Relaxed point defects in BaSrSeTe (R3m)

Each is one defect in a periodic cell, named by the atoms that it adds and removes. Nearby atoms may have rearranged, and its site needn't be the most stable one. Unless it was free, the lattice is the bulk crystal's, which may come from another functional.

Ba in place of one Te atom (Ba13Se12Sr12Te11, charge -4), relaxed in r2SCAN:
48
Lattice="-9.4203 2.7194 -7.7299 -2.3551 -9.5179 -7.7299 -11.7753 1.3597 7.7299" pbc="T T T"
Sr -11.905 -4.036 -11.173
Se -11.815 -6.827 -9.556
Se -7.035 -6.814 -9.577
Se -14.18 -2.712 -9.608
Se -9.417 -2.681 -9.573
Ba -18.772 -5.49 -7.953
Ba -9.439 -5.452 -7.752
Ba -14.19 -5.447 -7.683
Ba -16.567 -1.406 -7.722
Ba -11.776 -1.329 -7.694
Ba -20.998 -3.956 -5.733
Te -9.428 -8.167 -5.571
Te -4.653 -8.173 -5.56
Te -11.788 -4.084 -5.578
Te -7.054 -4.073 -5.611
Te -14.155 -0.016 -5.578
Te -9.413 0.044 -5.555
Te -16.614 -4.085 -5.547
Sr -7.05 -6.803 -3.663
Sr -14.155 -2.723 -3.655
Sr -9.42 -2.709 -3.662
Sr -16.498 1.334 -3.657
Sr -16.532 -6.789 -3.633
Sr -11.776 -6.796 -3.592
Sr -4.712 -2.722 -3.65
Sr -11.761 1.364 -3.631
Sr -7.097 1.225 -3.453
Sr -18.675 -2.626 -3.358
Se -9.376 -5.415 -2.056
Se -14.191 -5.41 -2.035
Se -11.778 -1.312 -1.979
Se -18.841 2.655 -2.03
Se -14.086 2.689 -1.98
Se -7.08 -1.406 -1.88
Se -2.39 -1.38 -1.947
Se -16.422 -1.325 -1.85
Ba -11.786 -4.007 -0.216
Ba -9.455 -0.055 0.05
Ba -4.685 -0.014 0.034
Ba -16.404 -4.115 0.051
Ba -14.117 0.004 0.052
Ba -18.828 0.089 0.054
Te -14.091 -2.779 2.184
Te -9.483 -2.828 2.187
Te -11.79 1.35 2.206
Te -16.513 1.421 2.18
Sr -11.788 -1.406 4.096
Ba -11.798 1.346 7.599

Ba in place of one Te atom (Ba13Se12Sr12Te11, charge +3, atomic moments summing to 0.2 μB), loosely relaxed in r2SCAN:
48
Lattice="-9.4203 2.7194 -7.7299 -2.3551 -9.5179 -7.7299 -11.7753 1.3597 7.7299" pbc="T T T"
Ba -9.332 -5.421 -12.002
Sr -12.305 -3.816 -11.239
Se -11.596 -6.702 -9.951
Se -7.221 -6.723 -9.898
Se -9.42 -2.905 -9.91
Se -14.311 -2.642 -9.558
Ba -18.849 -5.462 -7.913
Ba -14.163 -5.441 -7.722
Ba -9.421 -5.44 -7.711
Ba -16.588 -1.428 -7.66
Ba -11.794 -1.344 -7.748
Te -4.662 -8.156 -5.654
Te -9.393 0.036 -5.651
Te -9.423 -8.17 -5.647
Te -16.602 -4.124 -5.569
Te -11.791 -4.074 -5.649
Te -7.045 -4.066 -5.646
Te -14.142 -0.012 -5.62
Sr -16.501 -6.818 -3.682
Sr -11.774 -6.796 -3.685
Sr -7.131 -6.782 -3.703
Sr -9.444 -2.793 -3.699
Sr -14.056 -2.702 -3.681
Sr -4.721 -2.727 -3.675
Sr -16.43 1.416 -3.685
Sr -11.774 1.361 -3.714
Sr -7.111 0.744 -3.498
Sr -18.281 -2.389 -3.438
Se -9.451 -5.458 -1.981
Se -14.168 -5.422 -1.991
Se -2.377 -1.376 -1.965
Se -11.731 -1.337 -1.961
Se -18.846 2.676 -1.997
Se -14.088 2.748 -1.962
Se -7.089 -1.571 -1.819
Se -16.259 -1.228 -1.806
Ba -11.797 -4.075 -0.174
Ba -16.46 -4.083 -0.036
Ba -18.835 0.021 -0.042
Ba -9.438 -0.029 0.01
Ba -4.705 -0.029 -0.016
Ba -14.028 0.061 0.031
Te -14.107 -2.79 2.116
Te -16.54 1.427 2.117
Te -11.739 1.38 2.149
Te -9.507 -2.788 2.157
Sr -11.798 -1.367 4.042
Ba -11.772 1.36 7.552

Ba in place of one Te atom (Ba13Se12Sr12Te11, charge -3, atomic moments summing to 0.5 μB), loosely relaxed in r2SCAN:
48
Lattice="-9.4203 2.7194 -7.7299 -2.3551 -9.5179 -7.7299 -11.7753 1.3597 7.7299" pbc="T T T"
Ba -10.461 -6.074 -13.101
Sr -11.895 -3.758 -11.057
Se -11.708 -6.766 -9.758
Se -6.952 -6.844 -9.597
Se -14.192 -2.63 -9.563
Se -9.398 -2.613 -9.602
Ba -18.903 -5.386 -7.788
Ba -9.384 -5.422 -7.829
Ba -14.135 -5.426 -7.726
Ba -16.536 -1.393 -7.667
Ba -11.725 -1.267 -7.67
Te -9.372 -8.127 -5.611
Te -16.493 -4.088 -5.58
Te -11.727 -4.053 -5.621
Te -7.041 -4.062 -5.626
Te -14.11 0.016 -5.556
Te -4.522 -8.153 -5.529
Te -9.333 0.135 -5.533
Sr -16.486 -6.782 -3.694
Sr -11.734 -6.778 -3.685
Sr -7.035 -6.779 -3.66
Sr -14.111 -2.708 -3.668
Sr -4.733 -2.732 -3.672
Sr -16.475 1.365 -3.674
Sr -18.867 -2.735 -3.637
Sr -9.395 -2.713 -3.644
Sr -11.769 1.35 -3.616
Sr -6.855 1.076 -3.295
Se -14.141 -5.386 -2.105
Se -18.795 2.686 -2.094
Se -9.376 -5.419 -2.01
Se -16.49 -1.359 -1.954
Se -2.446 -1.415 -2.045
Se -11.743 -1.351 -1.935
Se -14.103 2.74 -1.949
Se -7.017 -1.48 -1.827
Ba -11.779 -4.187 -0.041
Ba -16.407 -4.098 -0.029
Ba -14.126 0.007 -0.032
Ba -9.415 -0.018 0.01
Ba -18.823 0.089 -0.032
Ba -4.61 0.003 0.059
Te -14.111 -2.725 2.148
Te -9.43 -2.722 2.145
Te -11.767 1.364 2.132
Te -16.493 1.407 2.151
Sr -11.753 -1.374 4.04
Ba -11.844 1.333 7.248

Sr in place of one Se atom (Ba12Se11Sr13Te12, charge +2), relaxed in r2SCAN:
48
Lattice="-9.4203 2.7194 -7.7299 -2.3551 -9.5179 -7.7299 -11.7753 1.3597 7.7299" pbc="T T T"
Sr -11.729 -3.437 -11.372
Sr -11.795 -6.806 -11.257
Se -6.974 -6.819 -9.582
Se -14.123 -2.66 -9.625
Se -9.393 -2.627 -9.585
Ba -18.877 -5.434 -7.728
Ba -14.177 -5.387 -7.689
Ba -9.378 -5.415 -7.674
Ba -11.774 -1.327 -7.663
Te -14.351 -0.126 -5.665
Te -9.402 -8.161 -5.57
Te -16.553 -4.104 -5.569
Te -11.772 -4.06 -5.571
Te -7.042 -4.063 -5.549
Te -4.621 -8.189 -5.389
Te -21.282 -4.127 -5.366
Te -9.406 0.097 -5.388
Sr -11.765 -6.791 -3.663
Sr -12.34 1.034 -3.693
Sr -16.388 -6.806 -3.633
Sr -7.092 -6.779 -3.615
Sr -14.192 -2.817 -3.635
Sr -9.419 -2.75 -3.616
Sr -18.816 -2.704 -3.567
Sr -4.695 -2.708 -3.613
Sr -6.49 1.079 -3.639
Sr -16.601 1.358 -3.635
Se -14.127 -5.46 -1.885
Se -9.473 -5.467 -1.926
Se -16.487 -1.358 -1.897
Se -11.786 -1.436 -1.944
Se -7.012 -1.382 -1.894
Se -2.346 -1.354 -1.889
Se -18.858 2.736 -1.885
Se -14.203 2.752 -1.947
Ba -7.173 -4.14 -0.051
Ba -14.058 0.045 -0.109
Ba -16.456 -4.056 0.031
Ba -11.79 -4.11 0.002
Ba -9.401 -0.062 0.041
Ba -18.809 0.016 0.03
Ba -4.682 -0.013 0.067
Te -14.1 -2.514 2.055
Te -16.296 1.289 2.054
Te -11.731 1.388 2.122
Te -9.476 -2.762 2.162
Sr -11.734 -1.268 4.096
Ba -11.778 1.36 7.678

Sr in place of one Se atom (Ba12Se11Sr13Te12, charge +4), loosely relaxed in r2SCAN:
48
Lattice="-9.4203 2.7194 -7.7299 -2.3551 -9.5179 -7.7299 -11.7753 1.3597 7.7299" pbc="T T T"
Sr -11.809 -6.797 -11.407
Sr -11.721 -3.367 -11.438
Se -7.051 -6.825 -9.55
Se -14.083 -2.72 -9.621
Se -9.436 -2.688 -9.547
Ba -18.889 -5.45 -7.749
Ba -11.781 -1.322 -7.663
Ba -14.328 -5.292 -7.555
Ba -9.236 -5.332 -7.525
Te -14.403 -0.156 -5.704
Te -9.411 -8.163 -5.611
Te -11.774 -4.07 -5.608
Te -16.632 -4.077 -5.516
Te -6.98 -4.025 -5.499
Te -4.608 -8.187 -5.368
Te -9.401 0.118 -5.355
Te -21.295 -4.137 -5.322
Sr -12.393 0.999 -3.774
Sr -11.764 -6.792 -3.678
Sr -6.436 1.051 -3.706
Sr -16.385 -6.82 -3.636
Sr -7.095 -6.778 -3.605
Sr -14.203 -2.808 -3.63
Sr -9.421 -2.757 -3.603
Sr -4.655 -2.685 -3.59
Sr -16.6 1.342 -3.631
Sr -18.846 -2.719 -3.49
Se -11.732 -1.378 -1.95
Se -14.115 2.772 -1.953
Se -14.134 -5.457 -1.897
Se -9.489 -5.48 -1.93
Se -16.485 -1.356 -1.89
Se -7.043 -1.324 -1.891
Se -2.335 -1.35 -1.887
Se -18.858 2.73 -1.896
Ba -7.193 -4.153 -0.093
Ba -14.037 0.06 -0.146
Ba -11.807 -4.117 -0.021
Ba -16.439 -4.047 0.015
Ba -18.79 0.031 0.016
Ba -4.682 -0.023 0.062
Ba -9.396 -0.248 0.173
Te -14.089 -2.474 2.017
Te -16.26 1.277 2.024
Te -11.697 1.402 2.057
Te -9.493 -2.843 2.212
Sr -11.742 -1.258 4.094
Ba -11.773 1.364 7.629

Sr in place of one Se atom (Ba12Se11Sr13Te12, charge +3, atomic moments summing to 0.2 μB), relaxed in r2SCAN:
48
Lattice="-9.4203 2.7194 -7.7299 -2.3551 -9.5179 -7.7299 -11.7753 1.3597 7.7299" pbc="T T T"
Sr -11.793 -6.804 -11.404
Sr -11.731 -3.403 -11.389
Se -7.009 -6.819 -9.571
Se -14.109 -2.687 -9.621
Se -9.411 -2.658 -9.573
Ba -18.872 -5.443 -7.738
Ba -11.781 -1.326 -7.664
Ba -14.228 -5.354 -7.637
Ba -9.33 -5.386 -7.619
Te -14.369 -0.135 -5.674
Te -9.405 -8.161 -5.583
Te -16.569 -4.099 -5.555
Te -11.773 -4.063 -5.58
Te -7.032 -4.058 -5.532
Te -4.62 -8.188 -5.364
Te -9.404 0.1 -5.363
Te -21.28 -4.126 -5.335
Sr -11.764 -6.791 -3.667
Sr -12.368 1.018 -3.718
Sr -6.462 1.062 -3.657
Sr -16.387 -6.808 -3.635
Sr -7.103 -6.776 -3.606
Sr -14.195 -2.814 -3.633
Sr -9.421 -2.76 -3.607
Sr -4.687 -2.705 -3.606
Sr -16.601 1.355 -3.633
Sr -18.814 -2.703 -3.546
Se -14.128 -5.457 -1.888
Se -9.48 -5.471 -1.923
Se -16.483 -1.356 -1.896
Se -11.761 -1.401 -1.942
Se -7.028 -1.357 -1.89
Se -2.345 -1.352 -1.89
Se -18.857 2.733 -1.887
Se -14.161 2.756 -1.944
Ba -7.181 -4.144 -0.057
Ba -14.056 0.046 -0.111
Ba -11.795 -4.103 -0.008
Ba -16.454 -4.048 0.022
Ba -18.8 0.014 0.021
Ba -9.398 -0.126 0.094
Ba -4.685 -0.02 0.065
Te -14.098 -2.503 2.047
Te -16.285 1.282 2.049
Te -11.72 1.395 2.1
Te -9.48 -2.78 2.177
Sr -11.736 -1.266 4.095
Ba -11.776 1.362 7.639

Sr in place of one Te atom (Ba12Se12Sr13Te11, charge +2), loosely relaxed in r2SCAN:
48
Lattice="-9.4203 2.7194 -7.7299 -2.3551 -9.5179 -7.7299 -11.7753 1.3597 7.7299" pbc="T T T"
Sr -11.825 -4.056 -11.385
Se -7.23 -6.706 -9.839
Se -11.817 -6.805 -9.652
Se -14.15 -2.732 -9.689
Se -9.433 -2.678 -9.662
Ba -18.718 -5.522 -8.252
Ba -9.478 -5.396 -7.756
Ba -11.817 -1.345 -7.774
Ba -14.18 -5.421 -7.747
Ba -16.532 -1.445 -7.724
Ba -7.098 -1.26 -7.697
Te -4.677 -8.155 -5.65
Te -9.427 -8.128 -5.62
Te -16.739 -4.097 -5.554
Te -11.856 -4.054 -5.619
Te -7.082 -4.021 -5.644
Te -14.165 -0.027 -5.628
Te -9.466 0.007 -5.601
Sr -19.935 -4.812 -5.045
Sr -7.014 -6.746 -3.769
Sr -16.457 1.382 -3.752
Sr -11.812 -6.759 -3.695
Sr -9.492 -2.777 -3.679
Sr -4.731 -2.728 -3.655
Sr -11.792 1.339 -3.696
Sr -16.49 -6.804 -3.609
Sr -14.137 -2.695 -3.642
Sr -18.622 -2.253 -3.325
Sr -7.383 0.921 -3.338
Se -14.178 -5.411 -1.951
Se -9.436 -5.435 -2.001
Se -18.867 2.706 -2.019
Se -14.04 2.685 -2.046
Se -11.798 -1.374 -1.906
Se -2.392 -1.33 -1.933
Se -7.121 -1.534 -1.818
Se -16.37 -1.217 -1.813
Ba -14.109 -8.128 -0.06
Ba -16.49 -4.06 -0.008
Ba -11.809 -4.121 -0.044
Ba -4.722 -0.009 -0.002
Ba -14.093 0.05 0.04
Ba -9.506 -0.013 0.072
Te -14.154 -2.717 2.128
Te -9.466 -2.731 2.141
Te -11.815 1.413 2.174
Te -16.617 1.568 2.166
Sr -11.833 -1.342 4.066

Sr in place of one Te atom (Ba12Se12Sr13Te11, charge +4), loosely relaxed in r2SCAN:
48
Lattice="-9.4203 2.7194 -7.7299 -2.3551 -9.5179 -7.7299 -11.7753 1.3597 7.7299" pbc="T T T"
Sr -9.396 -5.435 -11.557
Sr -12.334 -3.788 -11.247
Se -11.572 -6.684 -9.938
Se -7.266 -6.699 -9.914
Se -9.432 -2.951 -9.918
Se -14.317 -2.635 -9.54
Ba -18.718 -5.532 -7.951
Ba -14.127 -5.442 -7.714
Ba -11.805 -1.36 -7.727
Ba -9.417 -5.439 -7.612
Ba -16.588 -1.423 -7.648
Te -4.633 -8.151 -5.672
Te -9.38 0.059 -5.669
Te -9.413 -8.174 -5.612
Te -16.585 -4.137 -5.575
Te -11.787 -4.07 -5.609
Te -7.039 -4.063 -5.62
Te -14.138 -0.007 -5.608
Sr -16.5 -6.814 -3.686
Sr -11.777 -6.8 -3.66
Sr -7.123 -6.772 -3.687
Sr -9.427 -2.786 -3.685
Sr -14.065 -2.7 -3.676
Sr -4.729 -2.73 -3.669
Sr -16.434 1.405 -3.678
Sr -11.753 1.373 -3.728
Sr -18.28 -2.396 -3.473
Sr -7.094 0.72 -3.513
Se -2.41 -1.395 -1.981
Se -11.715 -1.298 -1.983
Se -14.047 2.741 -1.983
Se -9.485 -5.478 -1.911
Se -14.142 -5.434 -1.93
Se -18.843 2.706 -1.932
Se -7.085 -1.57 -1.806
Se -16.266 -1.233 -1.809
Ba -11.795 -3.927 -0.22
Ba -16.475 -4.073 -0.04
Ba -18.83 0.006 -0.041
Ba -9.418 0.001 0.018
Ba -4.724 -0.027 0.001
Ba -14.021 0.062 0.03
Te -14.097 -2.792 2.108
Te -16.531 1.429 2.106
Te -9.517 -2.778 2.152
Te -11.739 1.379 2.166
Sr -11.794 -1.368 4.042
Ba -11.897 1.289 7.484

Sr in place of one Te atom (Ba12Se12Sr13Te11, charge +3, atomic moments summing to 0.2 μB), loosely relaxed in r2SCAN:
48
Lattice="-9.4203 2.7194 -7.7299 -2.3551 -9.5179 -7.7299 -11.7753 1.3597 7.7299" pbc="T T T"
Sr -11.903 -4.013 -11.333
Se -7.258 -6.695 -9.853
Se -11.802 -6.784 -9.688
Se -14.17 -2.723 -9.671
Se -9.448 -2.711 -9.703
Ba -18.71 -5.53 -8.278
Ba -14.167 -5.43 -7.754
Ba -11.818 -1.345 -7.763
Ba -9.492 -5.394 -7.739
Ba -16.539 -1.439 -7.725
Ba -7.112 -1.269 -7.711
Te -4.656 -8.148 -5.654
Te -9.432 -8.128 -5.616
Te -16.745 -4.093 -5.553
Te -11.864 -4.047 -5.614
Te -7.085 -4.017 -5.649
Te -14.166 -0.028 -5.623
Te -9.443 0.041 -5.612
Sr -19.763 -4.916 -4.979
Sr -7.024 -6.74 -3.775
Sr -16.464 1.377 -3.759
Sr -11.813 -6.756 -3.699
Sr -9.488 -2.776 -3.685
Sr -11.788 1.347 -3.707
Sr -16.449 -6.825 -3.602
Sr -14.127 -2.679 -3.637
Sr -4.744 -2.743 -3.644
Sr -18.602 -2.233 -3.298
Sr -7.394 0.896 -3.31
Se -14.042 2.693 -2.061
Se -9.458 -5.437 -1.982
Se -18.874 2.713 -2.003
Se -14.177 -5.407 -1.941
Se -11.79 -1.357 -1.92
Se -2.403 -1.334 -1.942
Se -7.124 -1.541 -1.809
Se -16.359 -1.204 -1.804
Ba -11.815 -4.064 -0.093
Ba -16.486 -4.049 0
Ba -4.73 -0.022 0.018
Ba -14.08 0.056 0.034
Ba -9.498 -0.01 0.076
Te -9.497 -2.763 2.138
Te -14.146 -2.727 2.13
Te -11.811 1.41 2.168
Te -16.631 1.566 2.164
Sr -11.834 -1.344 4.061
Ba -11.797 1.368 7.619
